Relaxed structures from a DFT study of Co at the coincidence interface of Ru(0001) with N-terminated wurtzite AlN(000-1)

They can include metastable forms and reference structures, such as a clean host or a free molecule. Learned potentials proposed many of the starting structures, and made any amorphous part.

A periodic cell (Al36CoN36Ru83, net moment 2.1 μB), relaxed in r2SCAN with the first 30 atoms held:
156
Lattice="8.1129 4.684 0 -8.1129 4.684 0 0 0 25.2926" pbc="T T T"
N 0.906 1.561 21.113
N -1.788 3.129 21.113
N 3.62 3.129 21.113
N -4.504 4.696 21.113
N 0.905 4.696 21.113
N 6.314 4.696 21.113
N -1.799 6.245 21.113
N 3.61 6.245 21.113
N 0.916 7.813 21.113
Al -2.707 1.585 21.735
Al 2.702 1.585 21.735
Al -5.381 3.128 21.735
Al 0.028 3.128 21.735
Al -2.707 4.673 21.735
Al 2.701 4.673 21.735
Al -0.002 6.269 21.735
Al -2.676 7.812 21.735
Al -0.003 9.357 21.735
Ru 0.454 0.797 24.233
Ru -3.598 3.129 24.205
Ru -0.901 3.12 24.233
Ru 1.81 3.129 24.205
Ru 4.508 3.12 24.233
Ru -4.94 5.469 24.233
Ru -2.25 5.481 24.233
Ru 0.469 5.469 24.233
Ru 3.159 5.481 24.233
Ru 5.878 5.469 24.233
Ru -0.894 7.813 24.205
Ru 1.803 7.804 24.233
Ru -0.893 1.568 1.023
Ru 1.834 1.573 1.015
Ru -4.958 3.888 1.018
Ru -2.26 3.928 1.018
Ru 0.452 3.888 1.016
Ru 3.148 3.927 1.016
Ru 5.86 3.889 1.018
Ru -3.597 6.252 1.023
Ru -0.871 6.256 1.018
Ru 1.812 6.251 1.023
Ru 4.538 6.256 1.017
Ru 0.444 8.611 1.018
Ru 0.466 0.795 3.133
Ru -3.597 3.13 3.138
Ru -0.9 3.13 3.133
Ru 1.812 3.13 3.147
Ru 4.508 3.131 3.133
Ru -4.946 5.465 3.133
Ru -2.239 5.478 3.136
Ru 0.463 5.465 3.133
Ru 3.17 5.478 3.134
Ru 5.871 5.465 3.135
Ru -0.892 7.814 3.138
Ru 1.804 7.814 3.135
Ru -0.893 1.568 5.282
Ru 1.811 1.565 5.279
Ru -4.949 3.91 5.278
Ru -2.247 3.91 5.278
Ru 0.456 3.912 5.278
Ru 3.166 3.911 5.279
Ru 5.869 3.912 5.277
Ru -3.597 6.252 5.282
Ru -0.895 6.252 5.278
Ru 1.812 6.252 5.282
Ru 4.516 6.254 5.279
Ru 0.46 8.593 5.278
Ru 0.45 0.78 7.42
Ru -3.597 3.131 7.435
Ru -0.887 3.128 7.422
Ru 1.812 3.13 7.422
Ru 4.529 3.126 7.419
Ru -4.948 5.478 7.422
Ru -2.252 5.467 7.433
Ru 0.459 5.485 7.419
Ru 3.16 5.469 7.423
Ru 5.869 5.482 7.433
Ru -0.892 7.814 7.432
Ru 1.822 7.81 7.433
Ru 1.781 1.57 9.521
Ru 0.477 3.938 9.52
Ru 3.18 3.884 9.522
Ru 5.877 3.946 9.548
Ru -0.925 6.243 9.55
Ru 0.486 8.571 9.549
Ru -0.885 1.575 9.568
Ru -4.944 3.945 9.552
Ru -2.218 3.89 9.553
Ru 1.815 6.244 9.568
Ru 4.486 6.241 9.553
Ru -3.604 6.255 9.568
Co 1.811 3.134 11.482
Ru 0.388 0.662 11.614
Ru -3.597 3.133 11.561
Ru -0.691 3.13 11.618
Ru 4.665 3.131 11.614
Ru -2.325 5.341 11.618
Ru 3.065 5.3 11.62
Ru -5.05 5.649 11.62
Ru 0.387 5.598 11.615
Ru 5.795 5.61 11.619
Ru -0.892 7.816 11.556
Ru 1.968 7.809 11.617
N 0.012 0.023 13.682
N -2.685 1.554 13.682
N -0.017 3.124 13.689
N 5.396 3.123 13.684
N -2.694 4.706 13.681
N 2.72 4.711 13.688
N -5.388 6.231 13.689
N 0.019 6.236 13.684
N 2.694 7.806 13.682
Al 0.915 1.577 14.232
Al -1.802 3.13 14.238
Al 3.599 3.128 14.231
Al -4.5 4.683 14.239
Al 0.914 4.677 14.232
Al 6.318 4.683 14.238
Al -1.793 6.254 14.238
Al 3.617 6.254 14.239
Al 0.903 7.813 14.237
N 0.911 1.571 16.142
N -1.803 3.129 16.146
N 3.607 3.128 16.142
N -4.498 4.682 16.146
N 0.911 4.684 16.142
N 6.319 4.684 16.144
N -1.793 6.254 16.144
N 3.617 6.256 16.146
N 0.903 7.812 16.143
Al 0.008 0.008 16.722
Al -2.696 1.565 16.725
Al 2.712 1.565 16.721
Al -5.403 3.127 16.724
Al 0.005 3.128 16.721
Al 5.412 3.127 16.722
Al -2.697 4.691 16.725
Al 2.712 4.691 16.721
Al 0.009 6.248 16.722
N 0.007 0.005 18.625
N -2.697 1.567 18.627
N 2.711 1.568 18.625
N -5.401 3.128 18.627
N 0.008 3.128 18.625
N 5.416 3.128 18.625
N -2.698 4.689 18.627
N 2.711 4.689 18.625
N 0.007 6.251 18.625
Al 0.908 1.565 19.206
Al -1.792 3.128 19.207
Al 3.615 3.128 19.207
Al -4.502 4.692 19.207
Al 0.907 4.692 19.206
Al 6.316 4.692 19.207
Al -1.797 6.249 19.207
Al 3.611 6.248 19.207
Al 0.911 7.812 19.207

A periodic cell (Al36CoN36Ru83, net moment 1.4 μB), relaxed in r2SCAN with the first 30 atoms held:
156
Lattice="8.1129 4.684 0 -8.1129 4.684 0 0 0 25.2926" pbc="T T T"
N 0.906 1.561 21.113
N -1.788 3.129 21.113
N 3.62 3.129 21.113
N -4.504 4.696 21.113
N 0.905 4.696 21.113
N 6.314 4.696 21.113
N -1.799 6.245 21.113
N 3.61 6.245 21.113
N 0.916 7.813 21.113
Al -2.707 1.585 21.735
Al 2.702 1.585 21.735
Al -5.381 3.128 21.735
Al 0.028 3.128 21.735
Al -2.707 4.673 21.735
Al 2.701 4.673 21.735
Al -0.002 6.269 21.735
Al -2.676 7.812 21.735
Al -0.003 9.357 21.735
Ru 0.454 0.797 24.233
Ru -3.598 3.129 24.205
Ru -0.901 3.12 24.233
Ru 1.81 3.129 24.205
Ru 4.508 3.12 24.233
Ru -4.94 5.469 24.233
Ru -2.25 5.481 24.233
Ru 0.469 5.469 24.233
Ru 3.159 5.481 24.233
Ru 5.878 5.469 24.233
Ru -0.894 7.813 24.205
Ru 1.803 7.804 24.233
Ru -0.888 1.571 1.021
Ru 1.836 1.576 1.016
Ru -4.954 3.893 1.021
Ru -2.256 3.932 1.019
Ru 0.455 3.893 1.02
Ru 3.153 3.931 1.019
Ru 5.864 3.893 1.02
Ru -3.593 6.256 1.023
Ru -0.867 6.259 1.019
Ru 1.815 6.255 1.023
Ru 4.541 6.26 1.018
Ru 0.449 8.616 1.017
Ru 0.474 0.801 3.148
Ru -3.59 3.138 3.142
Ru -0.892 3.138 3.136
Ru 1.819 3.138 3.139
Ru 4.517 3.139 3.139
Ru -4.939 5.471 3.135
Ru -2.231 5.486 3.138
Ru 0.47 5.471 3.138
Ru 3.178 5.486 3.137
Ru 5.879 5.471 3.135
Ru -0.885 7.823 3.138
Ru 1.812 7.823 3.135
Ru -0.882 1.581 5.279
Ru 1.823 1.58 5.282
Ru -4.938 3.923 5.292
Ru -2.233 3.923 5.283
Ru 0.471 3.923 5.291
Ru 3.176 3.924 5.283
Ru 5.881 3.924 5.29
Ru -3.584 6.264 5.278
Ru -0.882 6.263 5.281
Ru 1.825 6.263 5.276
Ru 4.527 6.263 5.283
Ru 0.472 8.606 5.282
Ru 0.468 0.797 7.437
Ru -3.582 3.145 7.437
Ru -0.868 3.142 7.425
Ru 1.829 3.145 7.428
Ru 4.544 3.145 7.433
Ru -4.933 5.498 7.424
Ru -2.232 5.485 7.431
Ru 0.477 5.499 7.434
Ru 3.174 5.484 7.433
Ru 5.885 5.497 7.429
Ru -0.875 7.832 7.426
Ru 1.836 7.828 7.423
Ru 1.79 1.57 9.546
Ru -2.198 3.912 9.546
Ru 3.21 3.907 9.547
Ru -0.86 1.581 9.573
Ru -4.928 3.963 9.554
Ru 0.485 3.958 9.55
Ru 5.905 3.967 9.556
Ru -3.573 6.275 9.562
Ru -0.899 6.271 9.554
Ru 1.833 6.274 9.568
Ru 4.508 6.262 9.559
Ru 0.51 8.608 9.557
Co 0.384 0.653 11.647
Ru -0.722 3.145 11.616
Ru 1.829 3.132 11.558
Ru -3.559 3.168 11.564
Ru 4.7 3.15 11.62
Ru -2.294 5.375 11.602
Ru 3.101 5.35 11.61
Ru -5.005 5.619 11.601
Ru 0.408 5.636 11.621
Ru 5.812 5.618 11.622
Ru 1.985 7.816 11.625
Ru -0.844 7.867 11.575
N -0.021 9.353 13.615
N -0.034 3.104 13.682
N 5.372 3.101 13.69
N -2.717 4.685 13.665
N 2.696 4.69 13.677
N -5.42 6.221 13.666
N 0 6.213 13.691
N 5.411 6.22 13.69
N 2.671 7.791 13.691
Al 0.877 1.537 14.204
Al -1.822 3.112 14.235
Al 3.58 3.11 14.232
Al -4.523 4.67 14.227
Al 0.891 4.66 14.236
Al 6.298 4.661 14.229
Al -1.813 6.234 14.235
Al 3.598 6.239 14.236
Al 0.878 7.793 14.228
N 0.891 1.549 16.121
N -1.818 3.117 16.141
N 3.589 3.114 16.139
N -4.513 4.672 16.135
N 0.897 4.668 16.142
N 6.306 4.669 16.136
N -1.809 6.239 16.14
N 3.601 6.241 16.142
N 0.885 7.801 16.136
Al -0.008 3.11 16.715
Al -2.712 4.678 16.722
Al 2.698 4.678 16.722
Al -5.42 6.235 16.714
Al -0.006 6.235 16.718
Al 5.404 6.236 16.719
Al -2.715 7.798 16.718
Al 2.694 7.8 16.717
Al -0.008 9.36 16.722
N 2.7 1.56 18.619
N 0.001 3.118 18.62
N -2.707 4.681 18.624
N 2.703 4.681 18.625
N -0.001 6.244 18.622
N 5.408 6.243 18.622
N -2.705 7.804 18.622
N 2.704 7.805 18.621
N -0.002 9.365 18.624
Al 0.899 1.557 19.208
Al -1.8 3.121 19.206
Al 3.607 3.121 19.206
Al -4.51 4.685 19.206
Al 0.9 4.684 19.206
Al 6.308 4.685 19.207
Al -1.804 6.242 19.207
Al 3.604 6.242 19.206
Al 0.904 7.805 19.207

A periodic cell (Al36CoN36Ru83, net moment 1.2 μB), relaxed in r2SCAN with the first 30 atoms held:
156
Lattice="8.1129 4.684 0 -8.1129 4.684 0 0 0 25.2926" pbc="T T T"
N 0.906 1.561 21.113
N -1.788 3.129 21.113
N 3.62 3.129 21.113
N -4.504 4.696 21.113
N 0.905 4.696 21.113
N 6.314 4.696 21.113
N -1.799 6.245 21.113
N 3.61 6.245 21.113
N 0.916 7.813 21.113
Al -2.707 1.585 21.735
Al 2.702 1.585 21.735
Al -5.381 3.128 21.735
Al 0.028 3.128 21.735
Al -2.707 4.673 21.735
Al 2.701 4.673 21.735
Al -0.002 6.269 21.735
Al -2.676 7.812 21.735
Al -0.003 9.357 21.735
Ru 0.454 0.797 24.233
Ru -3.598 3.129 24.205
Ru -0.901 3.12 24.233
Ru 1.81 3.129 24.205
Ru 4.508 3.12 24.233
Ru -4.94 5.469 24.233
Ru -2.25 5.481 24.233
Ru 0.469 5.469 24.233
Ru 3.159 5.481 24.233
Ru 5.878 5.469 24.233
Ru -0.894 7.813 24.205
Ru 1.803 7.804 24.233
Ru -0.892 1.569 1.021
Ru 1.834 1.573 1.019
Ru -4.957 3.89 1.018
Ru -2.26 3.928 1.02
Ru 0.451 3.89 1.017
Ru 3.149 3.928 1.02
Ru 5.86 3.89 1.02
Ru -3.597 6.252 1.021
Ru -0.871 6.257 1.017
Ru 1.811 6.252 1.023
Ru 4.538 6.258 1.017
Ru 0.445 8.612 1.02
Ru 0.466 0.796 3.137
Ru -3.597 3.132 3.139
Ru -0.899 3.132 3.136
Ru 1.811 3.132 3.14
Ru 4.509 3.131 3.137
Ru -4.945 5.466 3.14
Ru -2.238 5.48 3.137
Ru 0.461 5.465 3.14
Ru 3.171 5.48 3.137
Ru 5.871 5.468 3.139
Ru -0.892 7.815 3.139
Ru 1.805 7.817 3.136
Ru -0.89 1.573 5.279
Ru 1.812 1.571 5.285
Ru -4.949 3.912 5.285
Ru -2.244 3.913 5.29
Ru 0.459 3.911 5.284
Ru 3.164 3.913 5.28
Ru 5.869 3.915 5.283
Ru -3.593 6.256 5.28
Ru -0.894 6.256 5.285
Ru 1.812 6.255 5.277
Ru 4.515 6.255 5.284
Ru 0.46 8.597 5.28
Ru 0.454 0.787 7.43
Ru -3.582 3.144 7.42
Ru -0.9 3.141 7.422
Ru 1.812 3.135 7.431
Ru 4.525 3.132 7.427
Ru -4.948 5.488 7.426
Ru -2.25 5.451 7.424
Ru 0.464 5.486 7.428
Ru 3.157 5.469 7.427
Ru 5.872 5.486 7.427
Ru -0.891 7.821 7.429
Ru 1.817 7.814 7.425
Ru 1.782 1.564 9.547
Co -2.217 3.887 9.54
Ru 3.19 3.892 9.548
Ru 5.876 3.947 9.545
Ru -4.93 3.951 9.535
Ru 0.452 3.952 9.545
Ru -0.921 6.233 9.542
Ru 4.499 6.256 9.54
Ru 0.488 8.577 9.549
Ru -0.898 1.589 9.566
Ru -3.586 6.243 9.559
Ru 1.819 6.261 9.566
Ru -3.563 3.144 11.513
Ru 0.382 0.665 11.612
Ru 1.804 3.139 11.554
Ru 4.672 3.121 11.61
Ru -0.767 3.151 11.61
Ru -2.311 5.315 11.58
Ru 3.096 5.346 11.613
Ru -5.02 5.611 11.61
Ru 0.393 5.614 11.611
Ru 5.795 5.602 11.612
Ru -0.889 7.816 11.554
Ru 1.983 7.82 11.613
N 0.009 0.018 13.679
N -0.013 3.116 13.665
N 5.395 3.12 13.678
N -2.697 4.696 13.682
N 2.714 4.705 13.678
N -5.39 6.233 13.683
N 0.015 6.232 13.68
N 5.426 6.23 13.681
N 2.685 7.804 13.686
Al 0.912 1.565 14.232
Al -1.806 3.122 14.234
Al 3.605 3.126 14.232
Al -4.501 4.677 14.233
Al 0.907 4.68 14.228
Al 6.316 4.678 14.235
Al -1.8 6.245 14.224
Al 3.615 6.255 14.233
Al 0.897 7.808 14.234
N 0.91 1.568 16.139
N -1.801 3.124 16.14
N 3.605 3.126 16.14
N -4.5 4.68 16.142
N 0.908 4.679 16.137
N 6.318 4.68 16.142
N -1.795 6.251 16.136
N 3.615 6.252 16.14
N 0.9 7.809 16.142
Al 0.006 0.004 16.722
Al -2.698 1.561 16.721
Al -5.406 3.125 16.721
Al 0.004 3.124 16.722
Al -2.698 4.688 16.718
Al 2.71 4.688 16.72
Al -5.401 6.246 16.72
Al 0.005 6.245 16.718
Al -2.701 7.807 16.72
N 0.006 0.003 18.625
N -2.698 1.566 18.624
N 2.71 1.566 18.623
N -5.402 3.126 18.624
N 0.007 3.126 18.625
N -2.698 4.687 18.623
N 2.71 4.687 18.623
N 0.006 6.249 18.623
N -2.697 7.81 18.624
Al 0.907 1.563 19.207
Al -1.794 3.127 19.207
Al 3.615 3.127 19.206
Al -4.502 4.69 19.206
Al 0.906 4.691 19.207
Al 6.315 4.69 19.207
Al -1.798 6.246 19.206
Al 3.611 6.247 19.207
Al 0.91 7.81 19.206

A periodic cell (Al36CoN36Ru83, net moment 0.9 μB), relaxed in r2SCAN with the first 30 atoms held:
156
Lattice="8.1129 4.684 0 -8.1129 4.684 0 0 0 25.2926" pbc="T T T"
N 0.906 1.561 21.113
N -1.788 3.129 21.113
N 3.62 3.129 21.113
N -4.504 4.696 21.113
N 0.905 4.696 21.113
N 6.314 4.696 21.113
N -1.799 6.245 21.113
N 3.61 6.245 21.113
N 0.916 7.813 21.113
Al -2.707 1.585 21.735
Al 2.702 1.585 21.735
Al -5.381 3.128 21.735
Al 0.028 3.128 21.735
Al -2.707 4.673 21.735
Al 2.701 4.673 21.735
Al -0.002 6.269 21.735
Al -2.676 7.812 21.735
Al -0.003 9.357 21.735
Ru 0.454 0.797 24.233
Ru -3.598 3.129 24.205
Ru -0.901 3.12 24.233
Ru 1.81 3.129 24.205
Ru 4.508 3.12 24.233
Ru -4.94 5.469 24.233
Ru -2.25 5.481 24.233
Ru 0.469 5.469 24.233
Ru 3.159 5.481 24.233
Ru 5.878 5.469 24.233
Ru -0.894 7.813 24.205
Ru 1.803 7.804 24.233
Ru -0.893 1.568 1.024
Ru 1.833 1.573 1.017
Ru -4.957 3.889 1.02
Ru -2.26 3.928 1.018
Ru 0.451 3.888 1.017
Ru 3.148 3.928 1.02
Ru 5.86 3.889 1.018
Ru -3.597 6.252 1.023
Ru -0.871 6.257 1.019
Ru 1.811 6.252 1.024
Ru 4.538 6.257 1.017
Ru 0.444 8.612 1.018
Ru 0.467 0.794 3.137
Ru -3.596 3.13 3.143
Ru -0.901 3.132 3.136
Ru 1.81 3.13 3.143
Ru 4.509 3.132 3.136
Ru -4.948 5.465 3.136
Ru -2.238 5.478 3.137
Ru 0.462 5.464 3.137
Ru 3.171 5.479 3.138
Ru 5.87 5.465 3.137
Ru -0.892 7.816 3.143
Ru 1.803 7.816 3.137
Ru -0.893 1.569 5.284
Ru 1.81 1.566 5.286
Ru -4.95 3.912 5.284
Ru -2.243 3.912 5.285
Ru 0.456 3.913 5.284
Ru 3.164 3.911 5.284
Ru 5.865 3.914 5.284
Ru -3.597 6.253 5.275
Ru -0.893 6.253 5.285
Ru 1.811 6.253 5.277
Ru 4.516 6.251 5.285
Ru 0.461 8.597 5.285
Ru 0.437 0.795 7.423
Ru -3.599 3.131 7.43
Ru -0.886 3.108 7.422
Ru 1.812 3.132 7.429
Ru 4.523 3.126 7.427
Ru -4.947 5.482 7.427
Ru -2.253 5.47 7.428
Ru 0.461 5.483 7.429
Ru 3.156 5.469 7.43
Ru 5.885 5.491 7.422
Ru -0.893 7.814 7.43
Ru 1.82 7.81 7.429
Ru 1.766 1.564 9.545
Ru -4.947 3.947 9.545
Ru -2.216 3.875 9.544
Ru 0.458 3.928 9.543
Ru 3.191 3.893 9.546
Ru 5.885 3.956 9.543
Ru -0.923 6.24 9.547
Ru 4.503 6.246 9.545
Ru 0.473 8.589 9.544
Co -0.892 1.57 9.559
Ru -3.597 6.254 9.566
Ru 1.812 6.254 9.564
Ru 0.339 0.677 11.592
Ru -3.609 3.136 11.554
Ru -0.735 3.082 11.591
Ru 1.817 3.144 11.554
Ru 4.676 3.131 11.608
Ru -2.324 5.336 11.61
Ru 3.094 5.354 11.609
Ru -5.028 5.613 11.611
Ru 0.39 5.596 11.61
Ru 5.831 5.636 11.594
Ru -0.889 7.809 11.554
Ru 1.952 7.814 11.608
N 0.014 0.021 13.672
N -2.685 1.551 13.674
N -0.01 3.123 13.673
N 5.397 3.121 13.68
N -2.692 4.707 13.679
N 2.716 4.705 13.676
N -5.386 6.235 13.682
N 0.02 6.237 13.678
N 2.695 7.806 13.676
Al 0.914 1.568 14.227
Al -1.8 3.13 14.226
Al 3.608 3.127 14.232
Al -4.497 4.682 14.233
Al 0.91 4.682 14.232
Al 6.318 4.682 14.227
Al -1.792 6.254 14.233
Al 3.617 6.253 14.232
Al 0.904 7.812 14.231
N 0.912 1.57 16.136
N -1.801 3.128 16.136
N 3.608 3.128 16.14
N -4.497 4.682 16.14
N 0.911 4.683 16.139
N 6.32 4.683 16.136
N -1.791 6.254 16.14
N 3.617 6.254 16.138
N 0.904 7.812 16.138
Al 0.008 0.007 16.719
Al -2.695 1.564 16.718
Al -5.403 3.126 16.72
Al 0.005 3.126 16.718
Al 5.415 3.127 16.719
Al -2.696 4.689 16.72
Al 2.713 4.69 16.72
Al -5.4 6.248 16.719
Al 0.009 6.248 16.72
N 0.007 0.005 18.622
N -2.697 1.567 18.622
N 2.711 1.567 18.623
N -5.4 3.127 18.623
N 0.008 3.127 18.622
N 5.417 3.128 18.623
N -2.697 4.688 18.623
N 2.711 4.689 18.623
N 0.008 6.251 18.623
Al 0.908 1.564 19.206
Al -1.792 3.128 19.207
Al 3.616 3.128 19.206
Al -4.501 4.691 19.206
Al 0.907 4.691 19.207
Al 6.316 4.692 19.206
Al -1.797 6.248 19.206
Al 3.612 6.248 19.207
Al 0.912 7.812 19.207

A slab (Al36CoN36Ru84, net moment 6.7 μB), relaxed in r2SCAN with the first 30 atoms held:
157
Lattice="8.1129 4.684 0 -8.1129 4.684 0 0 0 36.14" pbc="T T F"
N 0.907 1.561 13.848
N -1.787 3.129 13.848
N 3.621 3.129 13.848
N -4.502 4.696 13.848
N 0.906 4.696 13.848
N 6.315 4.696 13.848
N -1.798 6.245 13.848
N 3.611 6.245 13.848
N 0.917 7.813 13.848
Al -2.706 1.585 14.47
Al 2.703 1.585 14.47
Al -5.38 3.128 14.47
Al 0.029 3.128 14.47
Al -2.706 4.672 14.47
Al 2.702 4.672 14.47
Al -0.001 6.269 14.47
Al -2.675 7.812 14.47
Al -0.002 9.356 14.47
Ru -3.597 3.128 16.94
Ru 1.811 3.128 16.94
Ru -0.893 7.812 16.94
Ru 0.455 0.797 16.967
Ru -0.9 3.12 16.967
Ru 4.509 3.12 16.967
Ru -4.939 5.469 16.967
Ru -2.249 5.481 16.967
Ru 0.47 5.468 16.967
Ru 3.16 5.481 16.967
Ru 5.879 5.468 16.967
Ru 1.804 7.804 16.967
Co -6.275 4.701 5.345
N -5.458 3.207 6.428
N -8.021 4.683 6.425
N -5.457 6.165 6.431
N 2.701 4.689 6.524
N -2.702 1.573 6.61
N -0.003 3.127 6.64
N 5.411 3.123 6.607
N -2.703 4.686 6.567
N -0.002 6.242 6.691
Al 3.532 3.101 6.877
Al 6.403 4.691 6.917
Al 3.533 6.275 6.88
Al -1.795 3.188 6.983
Al -4.433 4.685 7.046
Al 0.943 4.651 6.975
Al -1.837 6.188 7.004
Al 0.882 1.598 7.059
Al 0.906 7.81 7.083
N -1.797 3.115 8.942
N 3.617 3.103 8.864
N 0.902 4.701 8.937
N 6.329 4.69 8.867
N -1.786 6.265 8.94
N 3.616 6.275 8.865
N 0.911 1.561 8.964
N -4.508 4.689 8.959
N 0.909 7.811 8.97
Al -2.705 1.565 9.436
Al 5.409 3.135 9.438
Al -2.696 4.685 9.445
Al 2.727 4.691 9.385
Al 0.004 0.008 9.484
Al -5.39 3.127 9.477
Al 0.004 3.132 9.455
Al 0.007 6.247 9.49
Al -5.395 6.25 9.472
N 2.719 4.688 11.345
N 0 0.004 11.392
N -2.7 1.561 11.366
N 2.714 1.574 11.389
N -5.396 3.124 11.391
N 0.011 3.13 11.384
N 5.417 3.135 11.366
N -2.694 4.69 11.378
N 0.007 6.253 11.399
Al 0.908 1.569 11.927
Al -1.792 3.127 11.918
Al 3.617 3.135 11.922
Al -4.496 4.694 11.925
Al 0.917 4.69 11.918
Al 6.311 4.693 11.933
Al 3.613 6.24 11.924
Al -1.8 6.25 11.925
Al 0.914 7.811 11.933
Ru -0.892 1.567 19.045
Ru 1.835 1.571 19.042
Ru -4.957 3.888 19.042
Ru -2.259 3.928 19.042
Ru 0.452 3.888 19.043
Ru 3.149 3.928 19.042
Ru 5.861 3.888 19.043
Ru -3.596 6.251 19.045
Ru -0.869 6.255 19.042
Ru 1.812 6.251 19.045
Ru 4.539 6.255 19.042
Ru 0.445 8.612 19.042
Ru 0.466 0.794 21.161
Ru -3.597 3.128 21.162
Ru -0.903 3.129 21.161
Ru 1.812 3.128 21.162
Ru 4.506 3.129 21.161
Ru -4.946 5.462 21.161
Ru -2.239 5.478 21.161
Ru 0.463 5.462 21.161
Ru 3.17 5.478 21.161
Ru 5.871 5.462 21.161
Ru -0.893 7.812 21.162
Ru 1.802 7.813 21.161
Ru -0.893 1.566 23.307
Ru 1.813 1.567 23.308
Ru -4.951 3.907 23.307
Ru -2.247 3.91 23.308
Ru 0.458 3.907 23.307
Ru 3.162 3.91 23.308
Ru 5.867 3.907 23.307
Ru -3.598 6.25 23.307
Ru -0.892 6.251 23.308
Ru 1.811 6.25 23.306
Ru 4.517 6.251 23.308
Ru 0.458 8.594 23.308
Ru 0.459 0.785 25.447
Ru -3.597 3.129 25.447
Ru -0.891 3.128 25.447
Ru 1.811 3.129 25.447
Ru 4.517 3.128 25.447
Ru -4.95 5.471 25.447
Ru -2.246 5.469 25.447
Ru 0.459 5.471 25.447
Ru 3.163 5.469 25.447
Ru 5.867 5.471 25.447
Ru -0.893 7.813 25.447
Ru 1.813 7.812 25.447
Ru -0.891 1.569 27.58
Ru 1.814 1.568 27.581
Ru -4.947 3.91 27.581
Ru -2.243 3.911 27.581
Ru 0.462 3.91 27.581
Ru 3.166 3.911 27.581
Ru 5.871 3.91 27.581
Ru -3.595 6.253 27.58
Ru -0.89 6.252 27.581
Ru 1.814 6.253 27.58
Ru 4.518 6.252 27.581
Ru 0.462 8.595 27.581
Ru 0.463 0.788 29.626
Ru -3.595 3.13 29.626
Ru -0.891 3.13 29.626
Ru 1.814 3.13 29.626
Ru 4.518 3.13 29.626
Ru -4.946 5.471 29.626
Ru -2.241 5.472 29.626
Ru 0.462 5.471 29.626
Ru 3.167 5.472 29.626
Ru 5.871 5.471 29.626
Ru -0.89 7.814 29.626
Ru 1.814 7.814 29.626
